Relaxed structures from a DFT study of As on N's site at the intrinsic stacking fault on (111) in BN (F-43m)

They can include metastable forms and reference structures, such as a clean host or a free molecule. Learned potentials proposed many of the starting structures, and made any amorphous part.

A guest at one site (AsB132N131), relaxed in r2SCAN:
264
Lattice="7.6573 -4.4209 0 0 8.8419 0 0 0 22.9619" pbc="T T T"
B 6.382 -2.212 -0.002
B 3.827 2.209 -0.002
B 1.276 6.632 -0.002
N 3.829 -2.211 1.554
N 6.382 -2.211 1.556
N 0 0 1.554
N 2.552 0 1.554
N 5.105 -0.001 1.554
N 1.276 2.21 1.554
N 3.828 2.21 1.556
N 6.381 2.21 1.554
N 0 4.421 1.554
N 2.552 4.421 1.554
N 5.104 4.42 1.554
N 1.276 6.632 1.556
B 5.105 -2.948 2.073
B 1.276 -0.737 2.073
B 3.829 -0.737 2.073
B 6.381 -0.737 2.073
B 0 1.473 2.073
B 2.552 1.473 2.073
B 5.105 1.473 2.073
B 1.276 3.684 2.073
B 3.828 3.684 2.073
B 6.381 3.684 2.073
B 0 5.894 2.073
B 2.552 5.894 2.073
N 5.105 -2.948 3.632
N 1.276 -0.737 3.632
N 3.829 -0.737 3.632
N 6.381 -0.737 3.632
N 0 1.473 3.632
N 2.552 1.473 3.632
N 5.105 1.473 3.632
N 1.276 3.684 3.632
N 3.829 3.684 3.632
N 6.381 3.684 3.632
N 0 5.894 3.632
N 2.552 5.894 3.632
B 6.381 -3.685 4.15
B 2.552 -1.474 4.15
B 5.105 -1.474 4.15
B 1.276 0.736 4.151
B 3.829 0.736 4.15
B 6.381 0.736 4.15
B 0 2.947 4.15
B 2.552 2.947 4.15
B 5.105 2.947 4.15
B 1.276 5.157 4.15
B 3.829 5.157 4.15
B 0 7.368 4.15
N 6.381 -3.684 5.709
N 2.552 -1.474 5.709
N 5.105 -1.474 5.709
N 1.276 0.736 5.71
N 3.829 0.737 5.709
N 6.381 0.736 5.709
N 0 2.947 5.709
N 2.553 2.947 5.709
N 5.105 2.947 5.709
N 1.276 5.157 5.709
N 3.829 5.157 5.709
N 0 7.368 5.709
B 3.828 -2.211 6.227
B 6.381 -2.211 6.228
B 0 0 6.228
B 2.552 0 6.228
B 5.105 0 6.227
B 1.276 2.21 6.228
B 3.829 2.21 6.228
B 6.381 2.21 6.227
B 0 4.42 6.227
B 2.553 4.42 6.227
B 5.105 4.421 6.227
B 1.276 6.631 6.228
N 3.828 -2.211 7.786
N 6.38 -2.21 7.787
N 0 -0.001 7.787
N 2.553 -0.001 7.787
N 5.105 0 7.786
N 1.276 2.21 7.787
N 3.829 2.211 7.787
N 6.381 2.21 7.786
N 0 4.42 7.786
N 2.553 4.42 7.786
N 5.105 4.421 7.786
N 1.276 6.63 7.787
B 5.104 -2.947 8.305
B 3.829 -0.738 8.304
B 6.38 -0.737 8.305
B -0.001 1.474 8.305
B 2.553 1.474 8.305
B 5.106 1.474 8.305
B 1.276 3.684 8.304
B 3.83 3.684 8.305
B 6.381 3.683 8.304
B 0 5.893 8.305
B 2.552 5.893 8.305
B 1.276 8.104 8.305
N 5.103 -2.947 9.864
N 7.655 -2.947 9.862
N 3.831 -0.738 9.862
N 6.38 -0.736 9.864
N 2.554 1.474 9.862
N 5.107 1.474 9.864
N 1.276 3.686 9.862
N 3.83 3.685 9.864
N 6.379 3.683 9.862
N 0 5.892 9.864
N 2.553 5.892 9.864
N 1.276 8.102 9.862
B 5.105 -1.474 10.389
B 1.276 0.736 10.383
B 3.833 0.735 10.384
B 6.381 0.736 10.39
B 5.105 2.947 10.389
B 7.654 2.944 10.384
B -0.001 2.952 10.384
B 2.553 2.952 10.384
B 1.276 5.158 10.389
B 3.829 5.157 10.39
B 6.377 5.156 10.384
B 2.556 7.365 10.384
N 1.276 0.736 11.946
N 5.105 -1.474 11.966
N 7.654 -1.465 11.952
N 3.838 0.734 11.952
N 6.381 0.736 11.966
N 5.105 2.947 11.966
N 7.651 2.94 11.952
N 2.555 2.956 11.952
N 1.276 5.157 11.966
N 3.829 5.157 11.966
N 6.372 5.155 11.952
N 2.559 7.361 11.952
B 7.635 -2.935 12.459
B 3.83 -0.738 12.49
B 6.379 -0.734 12.493
B 2.575 1.486 12.459
B 5.109 1.474 12.493
B 7.656 1.47 12.493
B 1.276 3.685 12.49
B 3.831 3.687 12.493
B 6.38 3.683 12.49
B 2.554 5.891 12.493
B 5.101 5.894 12.493
B 1.276 8.078 12.459
N 7.626 -2.93 14.007
N 2.584 1.491 14.007
N 1.276 8.068 14.007
N 3.831 -0.739 14.072
N 6.379 -0.733 14.071
N 5.11 1.473 14.071
N 7.655 1.469 14.071
N 1.276 3.687 14.072
N 3.831 3.688 14.071
N 6.378 3.682 14.072
N 2.555 5.89 14.071
N 5.1 5.894 14.071
B 1.276 0.736 14.353
B 5.108 -1.476 14.602
B 7.654 -1.461 14.592
B 3.842 0.733 14.592
B 6.381 0.736 14.6
B 5.101 2.945 14.602
B 7.647 2.937 14.592
B 2.556 2.96 14.592
B 1.276 5.161 14.602
B 3.829 5.157 14.6
B 6.368 5.154 14.592
B 2.562 7.358 14.592
N 5.113 -1.479 16.171
N 7.63 -1.406 16.176
As 1.276 0.736 16.173
N 3.901 0.727 16.176
N 6.381 0.736 16.172
N 5.097 2.942 16.171
N 7.613 2.889 16.176
N 2.58 3.014 16.176
N 6.309 5.148 16.176
N 1.276 5.167 16.171
N 3.829 5.157 16.172
N 2.597 7.31 16.176
B 6.374 -2.207 16.701
B 5.141 -0.005 16.695
B 7.643 0.033 16.695
B 3.836 2.214 16.701
B 6.359 2.181 16.695
B 5.069 4.416 16.695
B 2.567 4.454 16.695
B 1.276 6.623 16.701
B 3.85 6.602 16.695
B 2.757 -0.119 16.783
B 1.276 2.447 16.783
B 7.452 4.302 16.783
N 6.382 -2.212 18.266
N 2.598 -0.027 18.324
N 5.117 -0.006 18.273
N 7.656 0.013 18.273
N 3.827 2.209 18.266
N 6.37 2.203 18.273
N 1.276 2.263 18.324
N 2.553 4.434 18.273
N 5.093 4.415 18.273
N 7.611 4.394 18.324
N 1.276 6.633 18.266
N 3.84 6.624 18.273
B 7.648 -2.942 18.802
B 3.852 -0.751 18.825
B 6.387 -0.735 18.792
B 2.561 1.479 18.802
B 5.104 1.467 18.792
B 7.652 1.477 18.792
B 1.276 3.711 18.825
B 3.823 3.686 18.792
B 6.357 3.67 18.825
B 2.557 5.898 18.792
B 5.105 5.888 18.792
B 1.276 8.094 18.802
N 7.655 -2.947 20.361
N 3.843 -0.745 20.374
N 6.385 -0.738 20.357
N 2.554 1.474 20.361
N 5.102 1.47 20.357
N 7.656 1.477 20.357
N 1.276 3.7 20.374
N 3.825 3.683 20.357
N 6.367 3.675 20.374
N 2.554 5.898 20.357
N 5.108 5.891 20.357
N 1.276 8.102 20.361
B 2.556 -1.475 20.881
B 5.112 -1.478 20.884
B 1.276 0.736 20.876
B 3.832 0.734 20.881
B 6.381 0.736 20.875
B 5.098 2.943 20.884
B 7.654 2.946 20.881
B 0.001 2.951 20.881
B 2.552 2.951 20.881
B 1.276 5.166 20.884
B 3.829 5.157 20.875
B 6.378 5.155 20.881
N 2.553 -1.474 22.44
N 5.109 -1.476 22.441
N 1.276 0.736 22.437
N 3.829 0.736 22.44
N 6.381 0.736 22.436
N 0 2.948 22.44
N 2.552 2.948 22.44
N 5.101 2.944 22.441
N 1.276 5.162 22.441
N 3.829 5.157 22.436
N 6.381 5.157 22.44
N -0.001 7.368 22.44
B 3.83 -2.211 22.957
B 0 -0.001 22.957
B 2.553 -0.001 22.957
B 5.106 -0.001 22.957
B 1.276 2.21 22.957
B 6.38 2.209 22.957
B 0 4.422 22.957
B 2.552 4.422 22.957
B 5.104 4.42 22.957

A guest at one site (AsB132N131), relaxed in r2SCAN:
264
Lattice="7.6573 -4.4209 0 0 8.8419 0 0 0 22.9619" pbc="T T T"
B 2.757 -0.118 0.072
B 1.276 2.447 0.072
B 7.452 4.303 0.072
N 3.839 -2.217 1.563
N 6.382 -2.211 1.557
N 2.598 -0.026 1.613
N 5.116 -0.005 1.563
N 7.656 0.013 1.563
N 3.827 2.21 1.557
N 6.37 2.204 1.563
N 1.276 2.263 1.613
N 2.553 4.434 1.563
N 5.093 4.416 1.563
N 7.612 4.395 1.613
N 1.276 6.633 1.557
B 7.648 -2.942 2.092
B 3.852 -0.75 2.115
B 6.387 -0.734 2.083
B 2.561 1.479 2.092
B 5.104 1.468 2.083
B 7.652 1.478 2.083
B 1.276 3.711 2.115
B 3.823 3.687 2.083
B 6.357 3.671 2.115
B 2.557 5.898 2.083
B 5.105 5.889 2.083
B 1.276 8.095 2.092
N 6.385 -0.737 3.647
N 5.102 1.471 3.647
N 7.656 1.478 3.647
N 3.825 3.684 3.647
N 2.554 5.899 3.647
N 5.107 5.892 3.647
N 7.655 -2.946 3.651
N 3.843 -0.745 3.665
N 2.554 1.475 3.651
N 1.276 3.701 3.665
N 6.367 3.676 3.665
N 1.276 8.103 3.651
B 2.556 -1.475 4.172
B 5.112 -1.477 4.174
B 1.276 0.737 4.167
B 3.831 0.735 4.172
B 6.381 0.737 4.166
B 5.098 2.944 4.174
B 7.654 2.946 4.172
B 0 2.951 4.172
B 2.552 2.951 4.172
B 1.276 5.166 4.174
B 3.829 5.158 4.166
B 6.378 5.156 4.172
N 6.38 -3.684 5.73
N 2.553 -1.474 5.73
N 5.109 -1.476 5.732
N 1.276 0.737 5.727
N 3.829 0.737 5.73
N 6.381 0.737 5.727
N 0 2.948 5.73
N 2.552 2.948 5.73
N 5.101 2.945 5.732
N 7.657 2.947 5.73
N 1.276 5.163 5.732
N 3.829 5.158 5.727
B 3.83 -2.211 6.248
B 0 0 6.247
B 2.552 0 6.247
B 5.106 0 6.248
B 1.276 2.211 6.247
B 6.38 2.21 6.248
B 0 4.423 6.248
B 2.552 4.423 6.248
B 5.104 4.42 6.248
B 6.382 -2.211 6.25
B 3.827 2.21 6.25
B 1.276 6.633 6.25
N 3.829 -2.21 7.807
N 6.382 -2.211 7.808
N 0 0 7.807
N 2.552 0 7.807
N 5.105 0 7.807
N 1.276 2.211 7.807
N 3.828 2.21 7.808
N 6.381 2.21 7.807
N 0 4.422 7.807
N 2.552 4.422 7.807
N 5.104 4.421 7.807
N 1.276 6.633 7.808
B 5.105 -2.947 8.325
B 1.276 -0.736 8.326
B 3.829 -0.737 8.325
B 6.381 -0.737 8.325
B 0 1.474 8.326
B 2.552 1.474 8.326
B 5.105 1.474 8.325
B 1.276 3.685 8.325
B 3.828 3.684 8.325
B 6.381 3.684 8.325
B 0 5.895 8.325
B 2.552 5.895 8.325
N 5.105 -2.947 9.884
N 1.276 -0.736 9.884
N 3.829 -0.737 9.884
N 6.381 -0.736 9.884
N 0 1.474 9.884
N 2.552 1.474 9.884
N 5.105 1.474 9.884
N 1.276 3.684 9.884
N 3.828 3.684 9.884
N 6.381 3.684 9.884
N 0 5.895 9.884
N 2.552 5.895 9.884
B 6.381 -3.684 10.407
B 2.552 -1.473 10.407
B 5.105 -1.473 10.407
B 1.276 0.737 10.407
B 3.829 0.737 10.407
B 6.381 0.737 10.407
B 0 2.948 10.407
B 2.552 2.948 10.407
B 5.105 2.948 10.407
B 1.276 5.158 10.407
B 3.829 5.158 10.407
B 0 7.369 10.407
N 6.381 -3.684 11.978
N 2.552 -1.473 11.978
N 5.105 -1.473 11.978
N 1.276 0.737 11.978
N 3.829 0.737 11.978
N 6.381 0.737 11.978
N 0 2.948 11.978
N 2.553 2.948 11.978
N 5.105 2.948 11.978
N 1.276 5.158 11.978
N 3.829 5.158 11.978
N 0 7.368 11.978
B 5.104 -2.947 12.504
B 1.276 -0.737 12.504
B 3.828 -0.736 12.504
B 6.381 -0.736 12.504
B 0 1.474 12.504
B 2.552 1.474 12.504
B 5.105 1.474 12.504
B 1.276 3.684 12.504
B 3.829 3.685 12.504
B 6.381 3.685 12.504
B 0 5.895 12.504
B 2.552 5.895 12.504
N 5.104 -2.946 14.075
N 1.276 -0.737 14.074
N 3.828 -0.736 14.073
N 6.38 -0.736 14.075
N 0 1.474 14.074
N 2.553 1.474 14.074
N 5.106 1.474 14.075
N 1.276 3.684 14.073
N 3.829 3.685 14.075
N 6.382 3.685 14.073
N 0 5.894 14.075
N 2.552 5.894 14.075
B 6.38 -3.683 14.595
B 2.552 -1.474 14.595
B 5.103 -1.472 14.595
B 7.656 -1.473 14.595
B 1.276 0.737 14.596
B 3.829 0.738 14.595
B 6.381 0.737 14.597
B 2.553 2.948 14.595
B 5.107 2.949 14.595
B 1.276 5.155 14.595
B 3.829 5.158 14.597
B 0 7.368 14.595
N 6.379 -3.683 16.153
N 5.101 -1.471 16.152
N 7.655 -1.472 16.153
N 1.276 0.737 16.153
N 3.83 0.738 16.153
N 6.381 0.737 16.157
N 2.554 2.949 16.153
N 5.109 2.95 16.152
N 1.276 5.153 16.152
N 3.829 5.158 16.158
N 0 7.366 16.153
N 2.552 7.366 16.153
B 3.827 -2.21 16.675
B 6.374 -2.206 16.667
B 2.554 -0.001 16.67
B 5.104 0.002 16.675
B 7.657 -0.001 16.675
B 1.276 2.213 16.67
B 3.836 2.215 16.667
B 6.383 2.211 16.675
B 2.553 4.42 16.675
B 5.106 4.423 16.675
B 7.655 4.42 16.67
B 1.276 6.623 16.667
N 6.367 -2.202 18.22
N 2.557 -0.002 18.225
N 5.104 0.003 18.239
N 7.656 -0.002 18.239
N 1.276 2.216 18.225
N 3.842 2.219 18.22
N 6.384 2.211 18.239
N 2.554 4.419 18.239
N 5.106 4.424 18.239
N 7.653 4.419 18.225
N 1.276 6.616 18.22
N 3.826 6.631 18.239
B 7.634 -2.934 18.726
B 2.575 1.487 18.726
B 1.276 8.079 18.726
B 5.101 -2.944 18.757
B 3.828 -0.736 18.758
B 6.377 -0.734 18.757
B 5.109 1.477 18.757
B 1.276 3.684 18.758
B 3.833 3.687 18.757
B 6.381 3.685 18.758
B 0 5.89 18.757
B 2.552 5.89 18.757
N 7.625 -2.928 20.26
N 3.831 -0.738 20.328
N 6.377 -0.733 20.325
N 2.585 1.493 20.26
N 5.11 1.475 20.325
N 7.656 1.469 20.325
N 1.276 3.687 20.328
N 3.832 3.688 20.325
N 6.379 3.683 20.328
N 2.553 5.89 20.325
N 5.1 5.896 20.325
N 1.276 8.068 20.26
B 1.276 0.737 20.601
B 7.653 -1.46 20.844
B 3.842 0.734 20.844
B 7.648 2.937 20.844
B 2.556 2.961 20.844
B 6.367 5.155 20.844
B 2.562 7.358 20.844
B 5.107 -1.475 20.854
B 6.381 0.737 20.851
B 5.102 2.946 20.854
B 1.276 5.161 20.854
B 3.829 5.158 20.85
N 5.113 -1.478 22.424
N 7.629 -1.406 22.429
As 1.276 0.737 22.423
N 3.901 0.728 22.429
N 6.381 0.737 22.424
N 5.097 2.943 22.424
N 7.613 2.889 22.429
N 2.581 3.015 22.429
N 6.308 5.149 22.429
N 1.276 5.167 22.424
N 3.829 5.158 22.424
N 2.597 7.31 22.429
B 5.141 -0.004 22.947
B 7.643 0.034 22.947
B 6.359 2.182 22.947
B 5.069 4.417 22.947
B 2.567 4.455 22.947
B 3.85 6.603 22.947
B 6.373 -2.206 22.954
B 3.836 2.215 22.954
B 1.276 6.623 22.954

A guest at one site (AsB132N131), relaxed in r2SCAN:
264
Lattice="7.6573 -4.4209 0 0 8.8419 0 0 0 22.9619" pbc="T T T"
N 3.837 -2.215 1.546
As 0.001 0 1.544
N 5.106 0 1.546
N 3.821 2.206 1.546
N 0.001 4.43 1.546
N 2.553 4.421 1.546
N 6.354 -2.143 1.551
N 2.626 -0.01 1.551
N 6.337 2.152 1.551
N 1.305 2.278 1.551
N 5.033 4.411 1.551
N 1.321 6.573 1.551
B 5.098 -2.943 2.075
B 3.865 -0.741 2.069
B 6.367 -0.704 2.069
B 5.084 1.444 2.069
B 2.561 1.478 2.075
B 1.291 3.717 2.069
B 3.793 3.68 2.069
B 0.001 5.886 2.075
B 2.575 5.865 2.069
B 1.482 -0.855 2.156
B 0.001 1.71 2.156
B 6.177 3.566 2.156
N 5.107 -2.948 3.641
N 3.841 -0.743 3.647
N 6.381 -0.724 3.647
N 2.552 1.473 3.641
N 5.095 1.466 3.647
N 1.278 3.697 3.647
N 3.818 3.678 3.647
N 0.001 5.896 3.641
N 2.564 5.887 3.647
N 1.322 -0.763 3.697
N 0.001 1.526 3.697
N 6.336 3.658 3.697
B 6.373 -3.679 4.176
B 2.577 -1.487 4.199
B 5.111 -1.471 4.166
B 1.286 0.742 4.176
B 3.829 0.73 4.166
B 6.377 0.74 4.166
B 2.547 2.95 4.166
B 5.082 2.933 4.199
B 0.001 2.974 4.199
B 1.282 5.161 4.166
B 3.83 5.151 4.166
B 0.001 7.357 4.176
N 6.38 -3.683 5.735
N 2.567 -1.482 5.748
N 5.109 -1.475 5.731
N 1.279 0.738 5.735
N 3.827 0.734 5.731
N 6.381 0.74 5.731
N 2.549 2.946 5.731
N 5.091 2.939 5.748
N 0.001 2.963 5.748
N 1.278 5.161 5.731
N 3.832 5.155 5.731
N 0.001 7.366 5.735
B 5.106 0 6.25
B 2.553 4.421 6.25
B 3.836 -2.215 6.258
B 6.382 -2.207 6.256
B 0.001 0 6.251
B 2.556 -0.003 6.256
B 1.276 2.214 6.256
B 3.822 2.206 6.258
B 6.378 2.209 6.256
B 0.001 4.429 6.258
B 5.103 4.418 6.256
B 1.28 6.63 6.256
N 3.833 -2.213 7.816
N 6.382 -2.21 7.814
N 0.001 0 7.811
N 2.554 -0.001 7.814
N 5.106 0 7.811
N 1.277 2.211 7.814
N 3.825 2.208 7.816
N 6.381 2.21 7.814
N 0.001 4.425 7.816
N 2.553 4.421 7.811
N 5.105 4.42 7.814
N 1.278 6.631 7.814
B 5.107 -2.948 8.334
B 1.277 -0.737 8.331
B 3.83 -0.738 8.331
B 6.382 -0.736 8.331
B 0.001 1.474 8.331
B 2.552 1.473 8.334
B 5.104 1.473 8.331
B 1.277 3.685 8.331
B 3.828 3.683 8.331
B 6.382 3.684 8.331
B 0.001 5.896 8.334
B 2.554 5.894 8.331
N 5.106 -2.948 9.891
N 1.277 -0.737 9.89
N 3.83 -0.737 9.89
N 6.382 -0.737 9.89
N 0.001 1.473 9.89
N 2.552 1.473 9.891
N 5.105 1.473 9.89
N 1.277 3.684 9.89
N 3.829 3.684 9.89
N 6.382 3.684 9.89
N 0.001 5.895 9.891
N 2.553 5.894 9.89
B 6.382 -3.684 10.414
B 2.553 -1.474 10.413
B 5.106 -1.474 10.414
B 1.277 0.736 10.414
B 3.829 0.736 10.414
B 6.382 0.737 10.414
B 0.001 2.947 10.413
B 2.553 2.947 10.414
B 5.105 2.947 10.413
B 1.277 5.158 10.414
B 3.83 5.157 10.414
B 0.001 7.368 10.414
N 6.382 -3.684 11.985
N 2.553 -1.474 11.984
N 5.106 -1.474 11.984
N 1.277 0.736 11.985
N 3.829 0.737 11.984
N 6.382 0.737 11.984
N 0.001 2.947 11.984
N 2.553 2.947 11.984
N 5.106 2.947 11.984
N 1.277 5.158 11.984
N 3.829 5.157 11.984
N 0.001 7.368 11.985
B 5.106 -2.948 12.511
B 1.277 -0.737 12.511
B 3.829 -0.737 12.511
B 6.382 -0.737 12.511
B 0.001 1.473 12.511
B 2.553 1.473 12.511
B 5.106 1.473 12.511
B 1.277 3.684 12.511
B 3.829 3.684 12.511
B 6.382 3.684 12.511
B 0.001 5.894 12.511
B 2.553 5.894 12.511
N 5.105 -2.947 14.081
N 1.277 -0.737 14.081
N 3.829 -0.737 14.081
N 6.382 -0.737 14.081
N 0.001 1.473 14.081
N 2.553 1.473 14.081
N 5.106 1.473 14.081
N 1.277 3.684 14.081
N 3.829 3.684 14.081
N 6.382 3.684 14.081
N 0.001 5.894 14.081
N 2.553 5.894 14.081
B 6.382 -3.684 14.603
B 2.553 -1.474 14.602
B 5.105 -1.474 14.602
B 1.277 0.737 14.603
B 3.83 0.737 14.602
B 6.382 0.736 14.602
B 0.001 2.947 14.602
B 2.553 2.947 14.602
B 5.106 2.947 14.602
B 1.277 5.157 14.602
B 3.829 5.158 14.602
B 0.001 7.368 14.603
N 6.381 -3.684 16.16
N 2.552 -1.474 16.159
N 5.105 -1.473 16.161
N 1.277 0.737 16.16
N 3.83 0.737 16.161
N 6.382 0.736 16.161
N 0.001 2.946 16.159
N 2.554 2.947 16.161
N 5.106 2.947 16.159
N 1.277 5.156 16.161
N 3.829 5.158 16.161
N 0.001 7.368 16.16
B 3.827 -2.21 16.678
B 6.381 -2.21 16.678
B 0.001 0 16.679
B 2.554 0 16.678
B 5.106 0 16.68
B 1.278 2.211 16.678
B 3.832 2.211 16.678
B 6.382 2.209 16.678
B 0.001 4.418 16.678
B 2.553 4.421 16.68
B 5.105 4.421 16.678
B 1.277 6.63 16.678
N 3.825 -2.208 18.236
N 6.38 -2.21 18.237
N 0.001 0 18.238
N 2.555 0.001 18.237
N 5.106 0 18.242
N 1.279 2.211 18.237
N 3.833 2.213 18.236
N 6.382 2.208 18.237
N 0.001 4.416 18.236
N 2.553 4.421 18.242
N 5.104 4.422 18.237
N 1.277 6.629 18.237
B 5.098 -2.944 18.751
B 1.279 -0.738 18.754
B 3.828 -0.736 18.759
B 6.381 -0.739 18.759
B 0.001 1.476 18.754
B 2.56 1.477 18.751
B 5.107 1.474 18.759
B 1.278 3.682 18.759
B 3.83 3.685 18.759
B 6.38 3.683 18.754
B 0.001 5.886 18.751
B 2.551 5.894 18.759
N 5.092 -2.94 20.304
N 1.281 -0.74 20.309
N 3.828 -0.735 20.323
N 6.38 -0.739 20.323
N 0.001 1.479 20.309
N 2.567 1.481 20.304
N 5.108 1.473 20.323
N 1.278 3.682 20.323
N 3.83 3.686 20.323
N 6.377 3.681 20.309
N 0.001 5.879 20.304
N 2.551 5.894 20.323
B 6.359 -3.671 20.81
B 2.553 -1.474 20.842
B 5.101 -1.472 20.841
B 1.3 0.75 20.81
B 3.834 0.739 20.841
B 6.382 0.732 20.841
B 0.001 2.947 20.842
B 2.557 2.949 20.841
B 5.106 2.947 20.842
B 1.277 5.152 20.841
B 3.825 5.16 20.841
B 0.001 7.341 20.81
N 6.35 -3.666 22.344
N 1.309 0.755 22.344
N 0.001 7.331 22.344
N 2.555 -1.475 22.412
N 5.102 -1.471 22.409
N 3.834 0.738 22.409
N 6.381 0.732 22.409
N 0.001 2.949 22.412
N 5.103 2.946 22.412
N 2.557 2.95 22.409
N 1.278 5.152 22.409
N 3.824 5.159 22.409
B 0.001 0 22.685
B 3.832 -2.212 22.938
B 6.378 -2.198 22.928
B 2.567 -0.003 22.928
B 5.106 0 22.934
B 1.281 2.223 22.928
B 3.827 2.209 22.938
B 6.372 2.2 22.928
B 0.001 4.423 22.938
B 2.553 4.421 22.934
B 5.092 4.417 22.928
B 1.286 6.621 22.928
